Relaxed structures from a DFT study of Ti on C's site in SiC (P63mc)

They can include metastable forms and reference structures, such as a clean host or a free molecule. Learned potentials proposed many of the starting structures, and made any amorphous part.

A periodic cell (C47Si48Ti, charge +3, atomic moments summing to 0.7 μB), relaxed in r2SCAN:
96
Lattice="0 0 10.0772 9.2335 5.3309 0 0 10.6619 0" pbc="T T T"
Si 6.163 10.654 -0.001
Ti 1.184 11.339 1.362
C 1.521 2.656 1.901
C 4.638 2.678 1.881
C 3.096 5.311 1.883
C 6.189 5.356 1.863
C 1.549 7.923 1.887
C 4.602 7.993 1.886
C 7.635 8.04 1.884
C 9.225 10.648 1.886
C 3.064 10.65 1.902
C 6.145 10.686 1.884
C 7.732 13.339 1.864
Si 4.652 4.445 2.526
Si 1.542 4.477 2.541
Si 3.102 7.065 2.533
Si 6.131 7.116 2.527
Si 4.645 9.756 2.542
Si 7.669 9.818 2.532
Si 9.231 12.412 2.528
Si 6.175 12.465 2.525
Si 7.763 15.138 2.47
Si 3.165 12.487 2.603
Si 9.084 7.355 2.74
Si 1.653 9.527 2.744
C 1.546 4.442 4.421
C 4.628 4.441 4.406
C 0.009 7.102 4.413
C 3.085 7.098 4.417
C 6.155 7.117 4.412
C 4.621 9.778 4.421
C 7.69 9.783 4.415
C 6.161 12.448 4.406
C 7.729 15.123 4.379
C 9.22 7.149 4.526
C 1.57 9.738 4.534
C 3.086 12.441 4.451
Si 3.094 5.327 5.043
Si 6.163 5.336 5.014
Si 4.616 7.994 5.047
Si 6.16 10.676 5.043
Si 9.232 10.662 5.047
Si 7.704 13.329 5.015
Si 1.558 2.69 5.083
Si 1.55 7.939 5.091
Si 7.65 8.032 5.088
Si -0.001 10.659 5.059
Si 3.109 10.661 5.084
Si 4.642 13.341 5.054
C 4.62 2.667 6.931
C 3.075 5.323 6.925
C 6.146 5.323 6.895
C 9.218 5.323 6.936
C 1.543 7.968 6.946
C 4.613 7.993 6.927
C 7.673 8.013 6.942
C 6.148 10.663 6.925
C 9.23 10.659 6.927
C 7.684 13.322 6.897
C 1.539 2.668 6.958
C 3.081 10.66 6.959
Si 6.159 3.555 7.542
Si 4.611 6.214 7.543
Si 7.653 6.231 7.503
Si 3.078 8.865 7.549
Si 9.217 8.894 7.548
Si 1.528 11.543 7.523
Si 7.688 11.547 7.543
Si 4.628 11.559 7.55
Si 9.223 14.175 7.506
Si 3.092 3.559 7.55
Si 1.537 6.198 7.567
Si 6.137 8.893 7.566
C 1.53 0.883 9.445
C 3.095 3.567 9.449
C 6.153 3.552 9.443
C 4.596 6.217 9.442
C 7.601 6.244 9.378
C 3.076 8.86 9.446
C 9.211 8.896 9.445
C 7.683 11.534 9.442
C 4.637 11.56 9.449
C 9.207 14.131 9.384
C 1.532 6.207 9.461
C 6.141 8.886 9.46
Si 9.005 5.208 9.841
Si 1.537 2.77 9.99
Si 3.17 10.607 9.99
Si 4.623 2.67 10.072
Si 3.074 5.343 10.076
Si 6.111 5.328 10.055
Si 1.532 7.98 10.065
Si 4.618 7.979 10.075
Si 7.675 8.001 10.061
Si 9.219 10.672 10.075
Si 7.67 13.291 10.056

A periodic cell (C47Si48Ti, charge +3, atomic moments summing to 2.2 μB), relaxed in r2SCAN:
96
Lattice="0 0 10.0772 9.2335 5.3309 0 0 10.6619 0" pbc="T T T"
Si 4.624 2.67 0.015
Si 0.002 5.348 0.011
Si 3.093 5.336 0.013
Si 6.163 5.322 0.021
Si 1.571 7.991 0.013
Si 4.632 7.989 0.012
Si 7.706 8.027 0.012
Si 6.166 10.672 0.013
Si 7.691 13.337 0.021
Ti 0.605 0.351 1.168
C 1.497 2.603 1.882
C 4.607 2.66 1.897
C 3.083 5.302 1.892
C 6.175 5.343 1.901
C 1.548 7.932 1.908
C 4.6 7.988 1.895
C 7.642 8.036 1.907
C 3.001 10.658 1.882
C 6.13 10.681 1.892
C 9.218 10.65 1.895
C 7.714 13.335 1.901
Si 1.526 4.449 2.524
Si 4.63 4.428 2.534
Si 3.096 7.06 2.539
Si 6.131 7.113 2.539
Si 4.614 9.759 2.524
Si 7.662 9.813 2.539
Si 9.226 12.414 2.539
Si 6.148 12.457 2.534
Si 3.077 1.777 2.551
Si 7.74 15.128 2.557
Si 9.129 7.315 2.719
Si 1.664 9.579 2.72
C 3.074 1.775 4.432
C 1.541 4.443 4.41
C 4.621 4.439 4.42
C 0.004 7.103 4.428
C 3.087 7.098 4.424
C 6.155 7.113 4.428
C 4.618 9.775 4.41
C 7.69 9.785 4.424
C 6.154 12.444 4.42
C 7.707 4.449 4.462
C 9.223 7.133 4.533
C 1.556 9.752 4.535
Si 4.627 2.671 5.05
Si 0 5.33 5.05
Si 3.088 5.325 5.044
Si 6.145 5.336 5.035
Si 4.617 7.997 5.049
Si 6.156 10.673 5.045
Si 7.694 13.314 5.036
Si 1.563 2.697 5.061
Si 9.228 5.327 5.073
Si 1.552 7.943 5.074
Si 7.655 8.034 5.074
Si 3.118 10.667 5.061
C 1.556 2.703 6.928
C 4.626 2.67 6.938
C 0.008 5.332 6.936
C 3.085 5.33 6.933
C 6.135 5.329 6.923
C 1.57 7.961 6.939
C 4.622 8.002 6.936
C 7.68 8.04 6.939
C 3.119 10.658 6.928
C 6.158 10.668 6.934
C 7.683 13.309 6.923
C 0.003 0.001 7.056
Si 1.669 0.963 7.484
Si 7.569 6.307 7.506
Si 0.014 8.731 7.506
Si 0.001 3.573 7.564
Si 3.107 3.573 7.569
Si 6.159 3.555 7.57
Si 1.554 6.191 7.581
Si 4.605 6.228 7.569
Si 3.095 8.876 7.565
Si 6.139 8.911 7.581
Si 7.696 11.534 7.569
Si 4.648 11.565 7.569
Si 9.207 5.315 9.005
C 1.59 0.918 9.363
C 7.695 6.247 9.442
C 0.025 8.87 9.443
C 0.002 3.571 9.454
C 3.094 3.562 9.463
C 6.168 3.56 9.463
C 1.551 6.221 9.473
C 4.635 6.22 9.463
C 3.094 8.878 9.455
C 6.163 8.894 9.472
C 4.631 11.56 9.463
C 7.704 11.565 9.463
Si 1.54 2.721 10.042
Si 3.126 10.636 10.042

A periodic cell (C47Si48Ti), relaxed in r2SCAN:
96
Lattice="0 0 10.0772 9.2335 5.3309 0 0 10.6619 0" pbc="T T T"
Si 0.017 5.337 0.006
Si 6.182 5.343 -0.001
Si 1.556 7.996 0.021
Si 3.093 10.67 0.005
Si 6.165 10.673 0.021
C 1.717 2.766 1.751
C 0.022 5.337 1.891
C 3.12 5.355 1.88
C 6.193 5.351 1.909
C 1.56 8.001 1.906
C 4.599 8.03 1.874
C 7.718 8.029 1.894
C 0.041 10.663 1.895
C 3.096 10.675 1.891
C 6.172 10.673 1.907
C 4.661 13.348 1.88
C 7.717 13.291 1.873
Si 0.227 1.906 2.184
Si 1.579 4.482 2.505
Si 4.641 4.454 2.535
Si 0.028 7.103 2.533
Si 3.088 7.116 2.532
Si 6.098 7.165 2.49
Si 4.628 9.797 2.533
Si 6.169 12.441 2.533
Si 3.134 12.45 2.504
Si 7.717 15.022 2.49
Si 1.57 9.776 2.557
Si 7.714 9.796 2.557
Ti 8.149 6.481 3.744
C 3.04 1.772 4.387
C 1.517 4.41 4.387
C 4.627 4.446 4.42
C 0.013 7.11 4.423
C 3.09 7.084 4.421
C 6.123 7.135 4.405
C 4.626 9.781 4.423
C 6.144 12.457 4.421
C 7.704 15.06 4.404
C 1.588 9.717 4.452
C 7.672 9.84 4.452
Si 1.342 2.55 4.901
Si 4.59 2.671 5.028
Si 0.011 5.337 5.041
Si 3.071 5.303 5.029
Si 4.617 8.002 5.049
Si 3.09 10.664 5.041
Si 7.702 13.322 5.049
Si 6.173 5.338 5.081
Si 1.563 7.963 5.057
Si 6.141 10.695 5.058
Si 7.649 8.119 5.233
Si 0.085 10.558 5.231
C 1.49 2.635 6.872
C 4.619 2.667 6.91
C 0.013 5.334 6.93
C 3.082 5.328 6.91
C 6.174 5.339 6.943
C 1.55 7.981 6.943
C 4.616 8.004 6.941
C 3.088 10.668 6.93
C 6.149 10.675 6.943
C 7.703 13.319 6.941
C 7.662 8.047 7.06
C 0.03 10.604 7.059
Si 3.07 3.547 7.492
Si 0.008 3.567 7.572
Si 1.553 6.212 7.562
Si 4.624 6.221 7.555
Si 7.714 6.228 7.556
Si 0.017 8.84 7.611
Si 3.076 8.891 7.564
Si 6.127 8.918 7.611
Si 1.557 11.547 7.572
Si 7.701 11.542 7.564
Si 4.62 11.561 7.562
Si 6.163 14.216 7.555
C 3.124 3.578 9.383
C 0.029 3.568 9.457
C 1.56 6.223 9.46
C 4.639 6.234 9.454
C 7.716 6.229 9.466
C 0.015 8.866 9.49
C 3.079 8.897 9.456
C 6.149 8.903 9.491
C 7.708 11.541 9.456
C 1.567 11.565 9.457
C 4.632 11.563 9.46
C 6.181 14.224 9.454
Si 1.609 2.704 9.986
Si 4.639 2.68 10.063
Si 3.104 5.34 10.063
Si 4.612 8.013 10.073
Si 7.708 8.011 10.07
Si 0.021 10.663 10.071
Si 7.709 13.312 10.073

A periodic cell (C47Si48Ti, atomic moments summing to 1.3 μB), relaxed in r2SCAN:
96
Lattice="0 0 10.0772 9.2335 5.3309 0 0 10.6619 0" pbc="T T T"
Si 0.014 5.337 0.004
Si 1.558 7.991 0.019
Si 4.619 8.009 0.008
Si 3.092 10.667 0.004
Si 6.163 10.678 0.019
Si 7.708 13.319 0.007
C 1.737 2.777 1.733
C 0.036 0.024 1.903
C 0.019 5.34 1.889
C 6.159 5.33 1.879
C 3.111 5.358 1.875
C 1.565 8 1.903
C 4.626 8.021 1.892
C 7.735 8.013 1.903
C 3.097 10.67 1.888
C 6.174 10.679 1.903
C 4.658 13.339 1.875
C 7.722 13.32 1.892
Si 0.258 1.924 2.189
Si 4.627 4.446 2.515
Si 1.576 4.484 2.504
Si 0.028 7.111 2.531
Si 3.099 7.114 2.532
Si 6.138 7.118 2.495
Si 1.572 9.772 2.547
Si 4.635 9.793 2.531
Si 7.712 9.8 2.547
Si 3.134 12.447 2.504
Si 6.173 12.451 2.532
Si 7.697 15.08 2.495
Ti 8.252 6.541 3.86
C 3.026 1.766 4.385
C 1.507 4.4 4.385
C 4.617 4.44 4.406
C 0.015 7.115 4.422
C 3.103 7.071 4.421
C 6.154 7.123 4.43
C 1.628 9.678 4.435
C 4.633 9.78 4.422
C 7.658 9.895 4.435
C 6.138 12.475 4.421
C 7.71 15.092 4.43
Si 1.282 2.515 4.898
Si 4.575 2.667 5.023
Si 0.013 5.344 5.035
Si 3.061 5.291 5.023
Si 3.098 10.663 5.035
Si 6.142 5.32 5.074
Si 1.577 7.942 5.056
Si 4.626 7.999 5.053
Si 6.13 10.718 5.056
Si 7.704 13.33 5.053
Si 7.609 8.225 5.227
Si 0.156 10.471 5.226
C 1.49 2.635 6.876
C 4.613 2.663 6.905
C 0.006 5.332 6.928
C 3.076 5.325 6.905
C 6.163 5.333 6.941
C 1.547 7.978 6.944
C 4.614 8 6.941
C 3.083 10.662 6.928
C 6.146 10.675 6.944
C 7.698 13.319 6.941
C 7.656 8.042 7.053
C 0.022 10.602 7.052
Si 3.064 3.543 7.488
Si 0.008 3.561 7.57
Si 1.548 6.207 7.562
Si 4.614 6.22 7.555
Si 7.707 6.224 7.565
Si 0.011 8.838 7.614
Si 3.077 8.885 7.565
Si 6.123 8.914 7.614
Si 7.697 11.545 7.565
Si 1.551 11.55 7.569
Si 4.613 11.56 7.562
Si 6.157 14.209 7.555
C 3.128 3.581 9.376
C 4.633 6.236 9.449
C 6.18 14.217 9.449
C 0.024 3.566 9.456
C 1.556 6.22 9.457
C 7.707 6.224 9.467
C 0.018 8.866 9.494
C 3.084 8.892 9.459
C 6.15 8.906 9.494
C 7.706 11.548 9.459
C 1.563 11.561 9.456
C 4.628 11.561 9.457
Si 1.613 2.706 9.976
Si 4.636 2.677 10.06
Si 3.1 5.338 10.06
Si 6.164 5.333 10.068
Si 7.705 8.007 10.075
Si 0.016 10.663 10.075

A periodic cell (C47Si48Ti, charge +4, atomic moments summing to 1.4 μB), relaxed in r2SCAN:
96
Lattice="0 0 10.0772 9.2335 5.3309 0 0 10.6619 0" pbc="T T T"
Si 0.01 5.342 0.004
Si 3.087 5.343 0
Si 1.551 7.995 0.01
Si 3.093 10.665 0.004
Si 6.16 10.673 0.009
Si 4.632 13.329 0
C 1.673 2.743 1.817
C 0.004 0.017 1.905
C 0.014 5.328 1.895
C 6.181 5.346 1.926
C 3.102 5.351 1.893
C 1.535 8.005 1.898
C 4.567 8.039 1.87
C 7.712 7.992 1.906
C 3.082 10.676 1.894
C 6.162 10.654 1.898
C 4.646 13.337 1.893
C 7.706 13.263 1.871
Si 0.178 1.88 2.106
Si 6.035 7.166 2.41
Si 7.684 14.971 2.41
Si 4.61 4.439 2.536
Si 1.564 4.486 2.51
Si 0.021 7.094 2.529
Si 3.06 7.115 2.526
Si 1.573 9.767 2.537
Si 4.615 9.799 2.529
Si 7.706 9.806 2.537
Si 3.128 12.439 2.51
Si 6.153 12.419 2.526
Ti 7.935 6.358 3.631
C 1.518 4.434 4.402
C 4.598 4.431 4.422
C 0.007 7.115 4.42
C 3.082 7.098 4.416
C 6.151 7.121 4.426
C 1.587 9.746 4.428
C 4.626 9.777 4.42
C 7.694 9.829 4.428
C 3.06 12.425 4.401
C 6.148 12.446 4.416
C 7.703 15.094 4.427
Si 1.612 2.708 5.077
Si 3.073 5.33 5.06
Si 6.072 5.283 5.123
Si 0.008 5.354 5.064
Si 1.551 7.964 5.067
Si 4.58 8.021 5.069
Si 3.101 10.658 5.064
Si 6.133 10.689 5.067
Si 4.612 13.323 5.061
Si 7.697 13.284 5.069
Si 7.583 8.183 5.202
Si 0.105 10.472 5.202
C 1.52 2.655 6.931
C 0.006 5.337 6.938
C 3.077 5.335 6.931
C 1.542 7.993 6.941
C 4.617 7.997 6.941
C 3.086 10.664 6.938
C 6.154 10.666 6.941
C 4.62 13.324 6.932
C 7.696 13.327 6.941
C 6.153 5.329 6.961
C 7.69 8.011 7
C 0.011 10.65 7
Si 3.102 3.568 7.548
Si 0.009 3.579 7.58
Si 1.544 6.22 7.577
Si 4.607 6.227 7.579
Si 7.69 6.217 7.575
Si 0.008 8.848 7.594
Si 3.073 8.889 7.57
Si 6.128 8.91 7.594
Si 1.566 11.545 7.579
Si 7.696 11.543 7.57
Si 4.62 11.554 7.577
Si 6.157 14.203 7.579
C 3.113 3.574 9.429
C 1.554 0.899 9.464
C 0.017 3.562 9.464
C 1.549 6.223 9.466
C 4.627 6.23 9.47
C 7.7 6.223 9.46
C 0.007 8.876 9.478
C 3.074 8.896 9.456
C 6.151 8.895 9.478
C 7.702 11.541 9.456
C 4.625 11.556 9.466
C 6.17 14.219 9.47
Si 1.594 2.697 9.995
Si 7.694 8.004 10.027
Si 0.007 10.658 10.027
Si 6.162 5.335 10.062
Si 4.6 8.012 10.055
Si 7.7 13.304 10.055

A periodic cell (C47Si48Ti, charge -2, atomic moments summing to 1.2 μB), relaxed in r2SCAN:
96
Lattice="0 0 10.0772 9.2335 5.3309 0 0 10.6619 0" pbc="T T T"
Si 0.018 0.068 0.031
Si 0.011 5.337 0.007
Si 1.551 8.001 0.025
Si 4.626 8.006 0.015
Si 7.764 7.974 0.031
Si 3.091 10.665 0.007
Si 6.167 10.667 0.025
Si 7.71 13.327 0.015
Si 0.171 1.874 1.835
C 1.742 2.78 1.776
C 0.009 5.333 1.896
C 6.136 5.317 1.865
C 3.1 5.356 1.879
C 1.562 7.992 1.908
C 4.616 8.012 1.897
C 7.664 8.037 1.92
C 0.023 10.612 1.921
C 3.087 10.665 1.896
C 6.166 10.681 1.908
C 4.651 13.33 1.879
C 7.71 13.316 1.897
Si 4.616 4.44 2.509
Si 1.57 4.466 2.517
Si 0.019 7.112 2.531
Si 3.096 7.11 2.53
Si 6.139 7.103 2.512
Si 4.632 9.785 2.531
Si 6.168 12.45 2.53
Si 3.115 12.451 2.517
Si 7.684 15.091 2.512
Si 1.554 9.762 2.56
Si 7.694 9.79 2.56
Ti 8.361 6.604 3.783
C 3.054 1.766 4.394
C 1.521 4.424 4.395
C 4.619 4.441 4.405
C 0.018 7.12 4.422
C 3.11 7.081 4.426
C 6.157 7.115 4.423
C 4.639 9.78 4.423
C 6.15 12.476 4.426
C 7.705 15.099 4.423
C 1.624 9.685 4.451
C 7.663 9.888 4.451
Si 1.281 2.515 4.876
Si 4.585 2.668 5.023
Si 0.018 5.346 5.033
Si 3.067 5.299 5.023
Si 4.646 8 5.048
Si 3.102 10.665 5.033
Si 7.714 13.347 5.047
Si 6.161 5.331 5.057
Si 1.579 7.952 5.059
Si 6.14 10.715 5.06
Si 7.633 8.185 5.236
Si 0.135 10.511 5.234
C 1.498 2.64 6.876
C 4.616 2.666 6.909
C 0.01 5.339 6.923
C 3.08 5.326 6.91
C 6.166 5.334 6.929
C 1.551 7.98 6.949
C 4.62 8.002 6.941
C 3.092 10.663 6.923
C 6.15 10.677 6.95
C 7.703 13.324 6.941
C 7.658 8.047 7.066
C 0.028 10.602 7.064
Si 3.06 3.541 7.502
Si 0.015 3.565 7.569
Si 1.55 6.209 7.567
Si 4.619 6.221 7.556
Si 7.708 6.225 7.567
Si 0.015 8.846 7.629
Si 3.082 8.888 7.569
Si 6.131 8.914 7.629
Si 7.702 11.549 7.569
Si 1.558 11.554 7.569
Si 4.615 11.56 7.567
Si 6.161 14.213 7.555
C 0.029 3.595 9.437
C 3.116 3.573 9.387
C 4.625 6.233 9.448
C 7.68 6.208 9.45
C 1.591 11.551 9.438
C 6.174 14.212 9.447
C 1.554 6.225 9.462
C 0.015 8.879 9.502
C 3.086 8.889 9.464
C 6.16 8.898 9.502
C 4.631 11.556 9.463
C 7.705 11.552 9.464
Si 1.573 2.683 10.017
Si 4.627 2.674 10.066
Si 3.093 5.332 10.066
Si 6.155 5.328 10.066

A periodic cell (C47Si48Ti, charge -4), relaxed in r2SCAN:
96
Lattice="0 0 10.0772 9.2335 5.3309 0 0 10.6619 0" pbc="T T T"
Si 0.003 0.086 0.049
Si -0.001 5.333 0.012
Si 1.54 7.999 0.031
Si 4.614 8.001 0.019
Si 7.77 7.956 0.049
Si 3.08 10.659 0.013
Si 6.158 10.662 0.031
Si 7.697 13.323 0.019
C 1.742 2.78 1.778
C 6.119 5.308 1.849
Si 0.162 1.87 1.873
C 3.086 5.352 1.881
C 1.554 7.982 1.911
C 4.601 7.998 1.897
C 7.633 8.047 1.929
C 0.015 10.584 1.931
C 3.077 10.657 1.9
C 6.152 10.683 1.911
C 9.23 10.661 1.901
C 4.64 13.323 1.881
C 7.691 13.313 1.897
Si 4.606 4.436 2.5
Si 7.681 4.441 2.516
Si 1.559 4.458 2.521
Si 0.005 7.112 2.534
Si 3.085 7.104 2.529
Si 6.146 7.096 2.515
Si 4.624 9.775 2.534
Si 3.102 12.447 2.521
Si 6.157 12.447 2.529
Si 1.536 9.751 2.565
Si 7.673 9.781 2.565
Ti 8.362 6.608 3.793
C 3.045 1.771 4.398
C 1.518 4.419 4.399
C 4.628 4.45 4.402
C 0.016 7.114 4.425
C 3.108 7.082 4.427
C 6.15 7.132 4.418
C 4.63 9.786 4.426
C 6.146 12.478 4.426
C 7.714 15.088 4.418
C 1.62 9.681 4.454
C 7.654 9.891 4.454
Si 1.244 2.497 4.871
Si 4.582 2.673 5.02
Si 0.012 5.341 5.032
Si 3.067 5.299 5.02
Si 4.65 8.002 5.049
Si 3.093 10.668 5.032
Si 7.715 13.353 5.048
Si 6.192 5.352 5.052
Si 1.573 7.952 5.062
Si 6.134 10.714 5.062
Si 7.624 8.173 5.238
Si 0.118 10.516 5.236
C 1.484 2.634 6.88
C 4.604 2.664 6.908
C -0.001 5.334 6.923
C 3.071 5.321 6.909
C 6.158 5.332 6.926
C 4.606 8 6.943
C 3.08 10.66 6.923
C 7.693 13.317 6.943
C 1.543 7.972 6.951
C 6.136 10.678 6.952
C 7.645 8.058 7.074
C 0.028 10.589 7.072
Si 3.048 3.537 7.501
Si 4.612 6.219 7.548
Si 7.709 6.227 7.542
Si 6.154 14.212 7.548
Si 0.002 3.561 7.572
Si 1.54 6.205 7.566
Si 0.009 8.839 7.633
Si 3.072 8.885 7.57
Si 6.119 8.916 7.633
Si 1.546 11.548 7.572
Si 7.692 11.545 7.57
Si 4.605 11.558 7.567
C 0.021 3.596 9.441
C 3.104 3.569 9.387
C 4.614 6.233 9.44
C 7.665 6.202 9.435
C 1.587 11.546 9.441
C 6.166 14.206 9.44
C 1.544 6.222 9.462
C 0.004 8.876 9.509
C 3.076 8.888 9.465
C 6.15 8.893 9.509
C 7.696 11.547 9.464
C 4.622 11.553 9.462
Si 1.552 2.672 10.026
Si 4.619 2.674 10.069
Si 3.087 5.329 10.069
Si 6.14 5.321 10.06

A periodic cell (C47Si48Ti, charge -3, atomic moments summing to 0.6 μB), relaxed in r2SCAN:
96
Lattice="0 0 10.0772 9.2335 5.3309 0 0 10.6619 0" pbc="T T T"
Si 0.013 0.081 0.038
Si 0.007 5.335 0.008
Si 1.547 7.998 0.026
Si 4.62 8.003 0.011
Si 7.773 7.964 0.041
Si 3.087 10.662 0.008
Si 6.163 10.664 0.026
Si 7.705 13.323 0.011
Si 0.151 1.861 1.828
C 1.732 2.773 1.785
C 0.002 5.329 1.897
C 3.096 5.349 1.877
C 6.142 5.319 1.866
C 1.56 7.981 1.907
C 4.6 8.005 1.888
C 7.639 8.053 1.931
C 0.026 10.58 1.929
C 3.081 10.66 1.896
C 6.156 10.684 1.907
C 4.644 13.329 1.878
C 7.698 13.303 1.888
Si 4.617 4.44 2.508
Si 1.564 4.457 2.518
Si 0.012 7.108 2.529
Si 3.089 7.103 2.526
Si 6.126 7.118 2.511
Si 4.626 9.779 2.529
Si 3.105 12.449 2.517
Si 6.159 12.447 2.526
Si 7.694 15.07 2.51
Si 1.547 9.748 2.566
Si 7.678 9.789 2.567
Ti 8.354 6.595 3.761
C 3.05 1.769 4.395
C 1.522 4.423 4.396
C 4.629 4.446 4.404
C 0.018 7.114 4.421
C 3.109 7.081 4.423
C 6.151 7.128 4.412
C 4.633 9.783 4.422
C 6.147 12.475 4.422
C 7.712 15.084 4.411
C 1.618 9.684 4.454
C 7.658 9.884 4.456
Si 1.27 2.511 4.873
Si 4.585 2.671 5.019
Si 0.014 5.342 5.031
Si 3.072 5.299 5.019
Si 6.192 5.349 5.05
Si 4.648 7.999 5.042
Si 3.096 10.666 5.03
Si 7.713 13.347 5.042
Si 1.576 7.951 5.057
Si 6.137 10.713 5.059
Si 7.647 8.16 5.227
Si 0.117 10.537 5.221
C 1.491 2.636 6.875
C 4.612 2.666 6.907
C 0.006 5.337 6.921
C 3.079 5.323 6.907
C 6.165 5.333 6.923
C 1.549 7.974 6.947
C 4.616 8.002 6.939
C 3.086 10.661 6.92
C 6.143 10.679 6.949
C 7.702 13.321 6.939
C 7.653 8.056 7.064
C 0.032 10.594 7.059
Si 3.055 3.538 7.501
Si 4.621 6.218 7.548
Si 7.712 6.227 7.542
Si 6.159 14.216 7.548
Si 0.008 3.566 7.569
Si 1.547 6.207 7.564
Si 0.016 8.843 7.628
Si 3.077 8.888 7.566
Si 6.128 8.917 7.63
Si 1.554 11.548 7.567
Si 7.699 11.545 7.566
Si 4.611 11.559 7.564
C 0.027 3.597 9.436
C 3.109 3.569 9.387
C 4.623 6.231 9.443
C 7.676 6.207 9.435
C 1.593 11.549 9.435
C 6.171 14.211 9.443
C 1.551 6.223 9.46
C 0.012 8.877 9.502
C 3.082 8.889 9.46
C 6.157 8.894 9.504
C 7.702 11.548 9.46
C 4.628 11.556 9.46
Si 1.56 2.675 10.024
Si 4.623 2.674 10.066
Si 3.091 5.329 10.066
Si 6.156 5.328 10.064

A periodic cell (C47Si48Ti, charge -1, atomic moments summing to 0.4 μB), relaxed in r2SCAN:
96
Lattice="0 0 10.0772 9.2335 5.3309 0 0 10.6619 0" pbc="T T T"
Si 0.021 0.024 0.011
Si 0.016 5.336 0.008
Si 6.179 5.342 0.002
Si 1.555 7.996 0.023
Si 4.616 8.013 0.002
Si 7.727 8 0.011
Si 3.092 10.67 0.008
Si 6.165 10.673 0.023
Si 7.711 13.316 0.002
C 1.733 2.775 1.764
C 0.016 5.33 1.895
C 6.186 5.346 1.906
C 3.115 5.355 1.881
C 1.56 7.993 1.908
C 4.595 8.028 1.879
C 7.677 8.041 1.902
C 0.032 10.621 1.902
C 3.087 10.673 1.895
C 6.166 10.678 1.908
C 4.658 13.344 1.881
C 7.713 13.29 1.879
Si 0.19 1.885 1.988
Si 1.577 4.47 2.514
Si 4.636 4.451 2.531
Si 0.025 7.101 2.532
Si 3.088 7.112 2.531
Si 6.096 7.16 2.504
Si 4.625 9.795 2.531
Si 6.166 12.443 2.531
Si 3.123 12.455 2.513
Si 7.712 15.025 2.503
Si 1.56 9.764 2.563
Si 7.699 9.793 2.563
Ti 8.248 6.539 3.742
C 3.044 1.771 4.393
C 1.52 4.413 4.393
C 4.625 4.445 4.418
C 0.013 7.111 4.423
C 3.095 7.084 4.423
C 6.134 7.129 4.407
C 4.628 9.781 4.423
C 6.145 12.463 4.423
C 7.705 15.072 4.407
C 1.598 9.707 4.456
C 7.668 9.854 4.456
Si 1.304 2.528 4.887
Si 4.588 2.67 5.027
Si 0.014 5.338 5.038
Si 3.069 5.301 5.027
Si 4.628 8 5.046
Si 3.093 10.667 5.038
Si 7.705 13.332 5.047
Si 6.176 5.34 5.065
Si 1.567 7.96 5.058
Si 6.14 10.7 5.058
Si 7.654 8.132 5.231
Si 0.099 10.555 5.229
C 1.496 2.638 6.878
C 4.619 2.668 6.911
C 0.013 5.335 6.928
C 3.084 5.328 6.911
C 6.175 5.34 6.935
C 1.551 7.979 6.945
C 4.618 8.004 6.941
C 3.09 10.667 6.928
C 6.149 10.678 6.946
C 7.704 13.321 6.941
C 7.662 8.05 7.061
C 0.032 10.603 7.06
Si 3.067 3.545 7.498
Si 0.013 3.566 7.574
Si 1.553 6.21 7.565
Si 4.626 6.221 7.555
Si 7.716 6.229 7.56
Si 0.019 8.842 7.616
Si 3.078 8.891 7.565
Si 6.13 8.918 7.617
Si 7.703 11.544 7.565
Si 1.558 11.551 7.573
Si 4.618 11.563 7.565
Si 6.164 14.219 7.556
C 3.123 3.578 9.385
C 0.029 3.578 9.452
C 1.559 6.222 9.463
C 4.638 6.234 9.454
C 7.706 6.224 9.462
C 0.017 8.868 9.492
C 3.081 8.896 9.458
C 6.151 8.904 9.492
C 7.708 11.544 9.458
C 1.577 11.559 9.452
C 4.632 11.563 9.463
C 6.181 14.223 9.455
Si 1.596 2.696 10.005
Si 4.635 2.681 10.067
Si 3.102 5.335 10.067
